Relaxed structures: amorphous Ge25As5S40Te30

A learned potential made each cell by melting and quenching, and DFT then relaxed it at 0 K.

A cell of the glass, with its volume free (As4Ge25S40Te30), relaxed in r2SCAN+rVV10:
99
Lattice="14.4092 0 0 0 14.4092 0 0 0 14.4092" pbc="T T T"
S 13.507 9.816 0.085
S 5.33 6.339 0.525
S 8.686 5.092 0.621
Te 6.768 1.451 0.949
Ge 0.714 8.549 0.955
S 8.12 8.752 1.108
S 14.157 6.512 1.226
S 10.398 2.268 1.352
Te 4.041 1.323 1.515
Ge 7.332 6.667 1.453
Ge 3.951 7.778 1.628
Te 0.729 13.188 1.634
Te 14.338 2.784 2.147
Ge 9.523 4.039 2.432
Te 12.503 13.395 2.4
S 4.841 9.633 2.583
Te 9.163 13.524 2.647
Ge 12.082 1.566 2.732
S 1.103 9.574 2.92
Ge 6.943 9.016 3.007
S 11.083 5.387 3.242
Te 3.018 6.092 3.387
As 9.678 11.001 3.408
S 7.063 6.865 3.663
Te 7.426 3.417 3.853
Te 2.11 13.308 4.023
S 13.357 7.224 4.146
Ge 1.185 7.797 4.291
Te 5.523 13.526 4.265
As 0.248 4.034 4.417
S 7.768 10.448 4.503
S 11.377 2.072 4.827
Ge 12.222 4.16 4.773
Te 7.754 0.454 5.395
Te 11.008 11.92 5.477
Te 4.182 3.087 5.614
Te 0.617 11.651 5.623
S 0.561 2.225 5.723
S 10.119 8.052 5.671
Ge 12.192 7.251 6.054
Ge 2.866 6.055 6.245
Te 8.19 4.39 6.339
S 1.797 8.174 6.369
Te 4.867 12.127 6.501
S 11.944 5.126 6.792
Ge 10.861 9.767 6.895
Ge 5.698 4.616 7.079
S 4.908 6.669 7.144
As 2.1 2.835 7.326
Te 13.733 13.47 7.276
S 12.84 8.838 7.485
Te 7.664 13.409 7.731
S 1.643 4.914 7.9
Te 3.802 14.214 7.962
Te 10.026 0.502 8.292
S 9.714 10.745 8.578
Ge 1.516 13.192 8.701
Te 13.16 2.405 9.013
S 5.968 3.699 9.15
Te 1.777 10.61 9.084
S 6.717 8.85 9.389
S 9.974 7.481 9.549
S 12.93 6.04 9.701
Ge 8.818 9.323 10.021
Te 5.854 12.189 10.468
Ge 12.181 4.148 10.603
Ge 4.53 4.517 10.623
As 12.248 12.957 10.578
S 1.439 14.396 10.615
S 2.434 3.654 10.713
S 9.936 4.097 10.704
S 4.163 6.713 10.73
Ge 13.676 0.544 10.765
S 12.742 9.489 10.858
Te 10.047 14.347 11.015
Ge 6.116 7.668 11.181
Ge 9.642 6.223 11.319
Te 6.474 0.253 11.54
Ge 12.906 7.377 11.483
Te 2.119 10.682 11.779
S 8.936 10.089 12.124
S 7.579 6.236 12.168
S 0.601 7.087 12.203
Ge 14.008 10.516 12.434
Ge 6.781 10.791 12.444
S 5.276 3.688 12.567
S 12.894 12.471 12.713
Ge 3.115 3.092 12.768
S 5.441 9.059 12.772
S 11.223 6.801 12.892
Te 13.519 1.302 13.285
Te 12.63 3.913 13.263
Te 2.974 0.629 13.533
Ge 0.394 5.501 13.749
Ge 7.303 13.775 13.855
Te 9.805 13.207 14.245
S 2.662 8.535 14.303
S 2.252 4.465 14.372
S 6.261 11.845 14.351

A cell of the glass, with its volume free (As6Ge25S40Te30), relaxed in r2SCAN+rVV10:
101
Lattice="14.55 0 0 0 14.55 0 0 0 14.55" pbc="T T T"
S 4.44 1.749 0.72
S 11.613 1.875 0.741
Te 14.027 8.69 0.743
Te 11.77 10.198 1.135
S 1.227 0.299 1.199
S 7.993 2.033 1.224
S 7.805 10.576 1.344
S 9.945 13.348 1.321
S 4.063 12.535 1.474
Ge 6.97 8.514 1.691
S 4.735 8.871 1.71
Ge 3.361 0.11 1.775
As 13.298 4.506 2.128
Te 0.957 10.514 2.102
Ge 5.993 2.265 2.25
Ge 8.704 0.282 2.434
Te 0.984 5.828 2.461
S 6.962 13.604 3.042
Te 12.977 13.588 3.024
As 0.174 1.154 3.099
Te 5.727 4.668 3.148
Te 8.542 5.125 3.086
Te 11.729 6.472 3.142
Te 2.297 3.594 3.485
Te 8.09 7.71 3.893
Ge 4.692 9.422 3.854
Te 11.641 10.183 3.891
S 3.746 0.254 3.996
S 9.734 1.313 4.121
As 5.934 0.732 4.192
As 0.689 13.617 4.401
Te 14.345 9.895 4.518
S 6.512 10.607 4.484
S 4.502 7.465 4.934
S 3.074 10.545 4.942
Ge 11.552 0.258 4.959
Te 13.113 6.097 5.486
Te 13.102 2.162 5.754
Te 1.543 3.58 6.112
Te 9.347 3.923 6.446
Ge 3.407 8.827 6.361
As 8.556 13.2 6.427
Ge 6.045 11.072 6.656
Te 11.123 13.02 6.788
Te 0.041 14.384 6.801
S 10.07 7.945 6.939
Ge 3.046 5.717 7.005
Ge 10.987 5.851 7.012
S 5.082 13.093 6.953
S 1.669 7.744 7.087
S 8.082 11.267 7.55
Te 1.42 11.703 7.61
Te 5.633 3.419 7.678
S 5.031 9.47 7.813
Te 6.115 6.144 7.853
Te 7.833 0.321 8.41
Te 9.825 2.126 8.636
Ge 3.499 12.791 8.573
S 12.962 9.375 8.757
Ge 11.081 8.133 8.909
S 11.588 5.967 9.206
S 3.073 0.368 9.276
Te 1.714 5.02 9.331
S 11.115 12.279 10.029
S 9.413 9.008 10.148
S 3.225 8.622 10.177
Te 12.83 1.35 10.27
Ge 5.751 3.627 10.264
S 4.562 11.818 10.309
Te 7.285 5.713 10.445
Ge 13.812 9.438 10.844
Ge 1.999 7.004 11.041
Ge 3.454 4.143 11.132
Ge 2.986 10.561 11.276
Ge 10.485 10.551 11.326
Ge 3.835 0.693 11.371
Te 0.608 11.539 11.482
Ge 11.515 13.955 11.456
Te 6.326 1.453 11.607
S 14.509 7.484 11.735
S 2.535 2.368 12.103
S 13.794 2.138 12.33
S 10.43 3.846 12.325
S 9.7 0.324 12.431
S 12.185 9.584 12.359
S 3.083 5.834 12.612
S 6.84 8.89 12.656
S 2.935 13.82 12.893
S 9.565 11.379 13.153
S 6.435 12.654 13.171
S 3.64 10.253 13.398
S 12.558 13.348 13.358
Ge 12.177 3.141 13.499
Te 7.015 4.975 13.642
Ge 7.498 10.746 13.689
Ge 4.325 12.33 13.827
Ge 7.684 7.433 14.173
Ge 10.922 0.025 14.27
As 9.569 4.594 14.33
Te 10.244 7.136 14.257
S 13.057 4.99 14.46

A cell of the glass, with its volume free (As4Ge25S40Te30), relaxed in r2SCAN+rVV10:
99
Lattice="14.3672 0 0 0 14.3672 0 0 0 14.3672" pbc="T T T"
Te 9.743 0.676 0.052
Te 11.215 3.112 0.256
Te 7.132 7.781 0.365
Te 9.255 9.854 0.449
Te 13.525 10.272 0.362
Te 11.751 12.55 0.352
Te 7.169 11.72 0.495
Te 13.719 2.065 0.616
Ge 5.41 1.741 0.813
Te 7.416 3.582 0.753
Te 11.691 6.782 0.76
S 0.855 6.057 0.974
Te 4.782 5.825 1.123
Te 1.795 13.591 1.114
Te 5.382 9.738 1.256
Ge 9.229 5.988 1.624
S 3.483 2.61 1.706
Ge 2.613 6.639 2.237
S 5.575 0.079 2.359
S 2.491 8.851 2.589
Te 9.077 0.244 2.699
Ge 3.414 0.588 2.686
Te 14.083 11.205 2.934
Te 13.423 0.704 2.981
Ge 8.169 2.67 3.104
S 13.661 4.152 3.586
S 9.736 7.01 3.65
S 7.314 10.038 3.821
S 10.111 3.402 3.948
Ge 0.76 9.096 3.972
S 3.786 11.54 4.008
S 6.258 6.455 4.138
S 13.64 7.465 4.077
S 2.58 5.634 4.245
As 11.309 12.092 4.301
S 6.384 2.811 4.434
S 11.082 9.852 4.452
Ge 0.423 5.67 4.748
As 14.302 2.408 4.844
S 3.008 0.639 4.923
Ge 9.829 5.305 5.075
Ge 6.619 8.439 5.211
Ge 9.031 10.262 5.256
Ge 4.164 13.18 5.504
Ge 6.477 4.741 5.577
S 6.393 13.382 5.601
S 9.438 12.413 5.685
Ge 3.378 10.363 5.859
Te 13.363 12.803 5.854
S 4.574 8.511 6.134
S 1.331 9.486 6.089
S 11.634 5.96 6.225
S 12.553 2.26 6.355
S 8.341 5.087 6.734
S 8.291 8.697 6.704
S 0.499 5.111 6.928
Te 4.542 4.239 7.229
Ge 12.771 4.307 7.195
S 3.483 12.07 7.329
S 7.83 1.657 7.719
Ge 6.679 14.122 7.688
Ge 12.263 12.881 8.146
S 10.705 0.093 8.597
S 4.771 0.489 8.604
Ge 5.891 2.457 8.594
S 11.037 11.096 8.763
S 13.203 7.943 8.98
S 7.477 12.463 9.019
S 9.953 7.19 9.148
Te 2.88 7.508 9.437
Te 6.387 9.099 9.447
S 14.116 13.18 9.41
Ge 9.645 12.703 9.482
Te 12.464 4.081 9.781
As 13.703 0.894 10.148
Ge 11.852 6.591 10.149
Te 2.473 3.477 10.332
Te 6.141 6.457 10.334
Ge 0.537 8.022 10.389
Te 9.174 3.497 10.58
Ge 8.659 6.049 10.558
Te 6.431 3.176 11.069
S 0.93 10.111 11.066
Te 1.643 1.067 11.418
Ge 3.022 9.247 11.385
Te 5.275 10.515 11.508
S 9.71 12.593 11.755
S 12.291 0.537 11.947
Ge 9.368 9.652 12.046
S 14.362 6.594 12.067
S 11.729 9.438 12.079
As 12.019 12.691 12.077
S 9.195 6.991 12.563
Ge 11.493 7.255 12.558
Te 3.502 4.613 12.74
Te 5.038 0.524 12.849
Ge 1.832 6.509 13.366
S 2.918 8.441 13.49
Te 3.896 12.615 14.002

A cell of the glass, with its volume free (As6Ge25S40Te30), relaxed in r2SCAN+rVV10:
101
Lattice="14.5809 0 0 0 14.5809 0 0 0 14.5809" pbc="T T T"
S 13.97 9.63 0.043
S 2.475 1.278 0.149
S 13.609 0.898 0.226
Te 4.828 13.065 0.182
Ge 13.216 3.02 0.722
Ge 1.427 10.323 0.671
Te 7.485 13.558 0.87
Ge 2.159 3.289 1.037
S 12.754 6.621 1.006
S 10.457 10.617 1.079
As 4.138 0.604 1.59
Ge 5.455 4.37 1.572
Ge 12.621 10.546 1.609
S 10.377 14.518 1.626
Te 5.816 6.935 1.75
S 11.264 3.279 1.759
As 3.23 7.529 1.757
S 9.369 6.27 1.905
S 13.502 12.539 2.106
S 0.247 3.631 2.157
S 7.256 3.25 2.288
Ge 11.396 5.461 2.374
S 3.592 3.736 2.681
Te 5.862 10.812 2.776
S 1.595 10.564 2.864
Ge 11.809 13.604 3.098
Ge 3.582 9.505 3.249
Te 2.553 13.784 3.158
Te 12.431 8.948 3.645
Te 1.017 6.803 4.197
S 10.447 12.298 4.278
S 6.459 14.366 4.253
Te 12.76 0.973 4.543
Ge 7.383 3.671 4.459
Te 12.118 5.465 4.882
Te 7.048 9.589 4.965
Te 2.216 1.003 5.138
S 9.212 2.557 5.112
S 8.009 5.738 5.079
Ge 4.972 12.651 5.057
Ge 11.939 10.922 5.221
S 5.522 3.132 5.501
Te 3.224 5.785 5.456
As 0.852 8.993 5.729
Ge 9.819 4.639 5.838
Te 3.453 9.519 5.844
S 13.859 11.938 5.807
Ge 6.06 0.998 6.053
Ge 13.054 13.9 6.496
Te 1.03 4.107 6.838
Te 6.694 11.502 6.941
S 10.963 10.003 6.99
Te 3.919 14.508 7.12
S 11.053 13.704 7.482
Te 12.79 3.18 7.571
S 0.45 8.032 7.703
Te 7.907 1.122 7.918
Ge 2.122 6.49 8.049
S 14.491 0.025 8.062
S 1.869 11.635 8.322
Te 10.252 4.895 8.372
Ge 11.234 11.709 8.443
S 4.13 3.661 8.493
Te 7.634 5.803 9.069
As 2.025 3.146 9.174
Ge 0.161 12.764 9.297
Te 4.031 8.372 9.548
S 13.059 11.347 9.688
Te 6.154 0.166 9.786
Te 8.607 8.854 9.813
Te 9.111 11.612 9.924
Ge 2.664 10.503 10.078
Ge 5.226 2.585 10.167
Te 13.061 3.006 10.303
Te 1.114 5.373 10.514
Te 11.152 0.966 10.564
Te 7.34 3.885 10.998
S 0.671 13.782 11.24
S 3.808 11.91 11.426
S 0.962 10.118 11.517
As 2.809 7.17 11.59
S 3.576 2.312 11.683
S 4.701 5.922 11.748
S 11.695 6.627 11.684
Ge 10.058 8.165 11.906
Ge 1.729 12.101 12.256
S 11.428 9.862 12.351
Te 9.954 1.688 12.88
Ge 3.973 4.158 12.906
Te 8.181 12.44 12.971
S 12.165 12.903 13.238
S 13.102 4.037 13.315
S 8.54 7.419 13.373
Ge 10.486 11.46 13.594
Ge 11.703 5.75 13.751
S 2.154 4.822 13.993
S 5.614 3.353 14.167
Ge 11.541 0.178 14.299
As 9.255 5.501 14.358
S 1.612 12.44 14.441
S 3.084 9.019 14.527

A cell of the glass, with its volume free (As4Ge25S40Te30), relaxed in r2SCAN+rVV10:
99
Lattice="14.3602 0 0 0 14.3602 0 0 0 14.3602" pbc="T T T"
S 10.234 5.475 0.123
S 4.884 6.186 0.147
S 11.148 1.044 0.385
Te 13.844 12.407 0.389
S 13.421 3.994 0.577
Ge 2.881 5.304 0.627
Te 11.555 9.192 0.735
S 6.168 11.691 0.746
S 1.233 6.814 0.833
Ge 11.427 13.253 0.941
Ge 13.135 1.847 0.984
Ge 4.394 12.969 1.111
Ge 9.085 8.851 1.416
As 3.789 9.513 1.445
Ge 11.645 4.795 1.718
S 2.903 11.564 2.088
S 4.99 0.456 2.34
S 2.783 3.847 2.327
Ge 1.967 8.112 2.526
S 8.882 7.048 2.757
S 8.706 10.593 2.817
Ge 6.52 10.803 2.777
S 10.403 3.363 2.9
S 8.419 14.324 2.928
S 12.51 6.404 2.988
S 13.607 1.445 3.116
S 5.215 9.023 3.146
S 11.637 12.72 3.147
Te 14.359 9.671 3.203
Te 6.069 5.795 3.594
S 6.741 3.482 3.727
Ge 6.43 14.076 3.908
Ge 3.592 5.133 3.959
Ge 11.908 2.406 4.229
Te 1.05 13.142 4.308
S 2.405 6.975 4.428
Ge 10.028 13.647 4.366
S 5.867 12.024 4.527
S 11.057 9.176 4.616
Te 2.683 1.08 4.669
Ge 9.328 7.76 4.824
Ge 12.123 5.872 5.139
S 10.826 0.981 5.591
S 12.834 3.799 5.698
Ge 6.085 2.907 5.774
S 9.919 5.886 5.822
Ge 0.084 9.414 5.826
S 6.314 0.669 5.943
S 7.665 8.861 5.9
S 9.265 12.255 5.976
Te 3.602 3.738 6.189
Te 0.427 0.724 6.272
S 2.263 9.753 6.336
Ge 10.842 10.668 6.26
Te 13.219 11.589 6.736
Te 2.313 12.118 6.73
Te 13.529 7.249 6.972
As 6.54 7.257 7.088
S 7.317 3.825 7.398
S 4.827 8.476 7.912
S 10.689 9.699 8.28
S 13.324 2.042 8.656
Te 8.668 0.385 8.775
S 7.938 7.155 8.937
S 7.377 10.976 8.852
Ge 7.044 2.424 9.16
Ge 8.775 9.289 9.282
Te 4.545 1.626 9.475
Ge 5.474 9.972 9.47
As 5.719 13.595 9.554
Te 1.611 4.896 9.674
Te 3.622 11.818 9.662
Te 11.818 5.776 9.827
Ge 13.59 3.912 9.878
Ge 13.817 7.695 9.851
S 4.954 5.611 10.685
Te 14.174 0.842 10.751
Te 0.455 11.131 10.904
Te 10.263 0.828 10.968
Te 8.222 3.868 11.051
Ge 6.988 6.782 11.272
S 9.385 8.85 11.346
Te 12.564 9.623 11.321
S 5.815 9.027 11.478
As 0.687 6.41 11.629
Te 2.857 7.899 11.631
Te 10.772 12.566 11.611
S 13.39 2.845 11.866
Te 6.354 13.402 12.08
Ge 7.784 10.141 12.55
Ge 4.784 4.761 12.737
Te 1.887 10.056 12.993
Te 6.696 3.016 13.12
S 2.701 4.001 13.173
Te 3.868 14.107 13.179
Te 11.692 7.048 13.322
Te 0.544 0.469 13.94
Te 9.384 12.303 13.963
S 7.534 8.496 14.248

A cell of the glass, with its volume free (As6Ge25S40Te30), relaxed in r2SCAN+rVV10:
101
Lattice="14.4609 0 0 0 14.4609 0 0 0 14.4609" pbc="T T T"
As 12.897 6.392 0.155
As 1.363 10.032 0.175
S 12.577 0.384 0.335
Te 3.66 11.352 0.328
Ge 9.549 6.358 0.426
S 7.586 11.628 0.513
S 12.641 8.632 0.709
S 5.296 0.952 0.789
Te 5.234 7.516 0.895
S 8.782 8.395 0.982
As 14.167 11.642 1.14
S 10.406 3.068 1.195
S 10.777 11.657 1.532
S 0.545 2.911 1.612
Te 1.429 13.508 1.744
S 4.024 4.173 1.926
Ge 14.048 0.9 1.956
S 8.955 0.218 2.073
Ge 8.805 12.475 2.187
S 1.398 6.388 2.429
Te 4.279 9.616 2.377
S 10.187 5.768 2.482
Ge 5.068 2.313 2.567
Ge 12.992 8.731 2.901
Ge 9.485 7.809 3.03
S 14.199 10.588 3.224
S 7.08 2.898 3.407
Ge 2.833 5.115 3.618
Ge 14.422 3.316 3.728
Ge 7.718 0.805 3.846
Ge 14.226 6.792 3.887
S 13.227 1.454 4.043
S 11.046 9.07 4.022
S 4.027 1.095 4.097
S 12.949 4.948 4.079
Te 5.659 13.71 4.209
S 8.194 11.872 4.254
S 7.738 7.927 4.39
S 11.702 12.615 4.698
S 1.802 3.646 4.971
Te 4.303 6.696 5.022
S 2.62 10.131 5.261
Ge 9.673 13.098 5.492
S 9.142 0.817 5.583
Te 9.674 4.729 5.688
Te 0.881 13.755 5.722
S 0.336 7.178 6.015
Ge 2.383 8.08 6.139
Ge 8.623 6.989 6.263
Ge 13.036 12.84 6.514
Ge 1.649 11.487 6.77
Te 10.555 8.555 7.195
Ge 11.796 5.4 7.344
Te 6.347 9.698 7.406
S 9.198 12.12 7.425
S 12.971 3.297 7.591
Te 4.662 3.634 7.558
Te 13.847 10.672 7.737
S 12.073 0.004 7.764
Te 6.668 6.913 7.996
Te 7.334 3.667 8.147
Te 4.086 0.957 8.159
S 3.222 12.053 8.252
Te 1.409 1.304 8.529
Te 2.499 8.134 8.717
Ge 4.221 10.092 8.79
Ge 10.462 13.338 8.803
As 11.713 2.88 9.367
S 10.516 4.76 9.353
S 9.226 0.445 9.816
Te 10.023 8.161 9.842
S 11.56 11.928 10.131
Te 1.601 3.247 10.606
Te 13.577 6.369 10.568
S 7.958 11.682 10.679
Ge 9.904 10.561 10.755
Te 7.605 4.189 10.93
Ge 13.407 3.81 11.074
Te 4.465 10.687 11.291
Ge 8.56 13.665 11.552
Te 5.199 6.706 11.731
Te 6.591 9.058 11.775
Te 2.804 13.811 11.789
Te 0.142 12.986 11.937
Te 5.228 3.205 11.998
Te 0.492 10.299 12.147
S 10.23 2.434 12.407
S 6.622 14.279 12.418
As 0.106 7.083 12.848
S 10.314 9.858 12.851
Te 2.232 1.698 12.953
S 10.166 13.531 13.077
S 11.09 6.291 13.267
S 13.497 3.611 13.36
Te 2.015 5.451 13.518
As 3.483 7.641 13.453
Ge 6.649 1.744 13.623
Ge 11.774 2.329 14.037
Ge 8.809 3.058 14.057
S 7.856 5.108 14.094
Ge 9.66 11.585 14.061
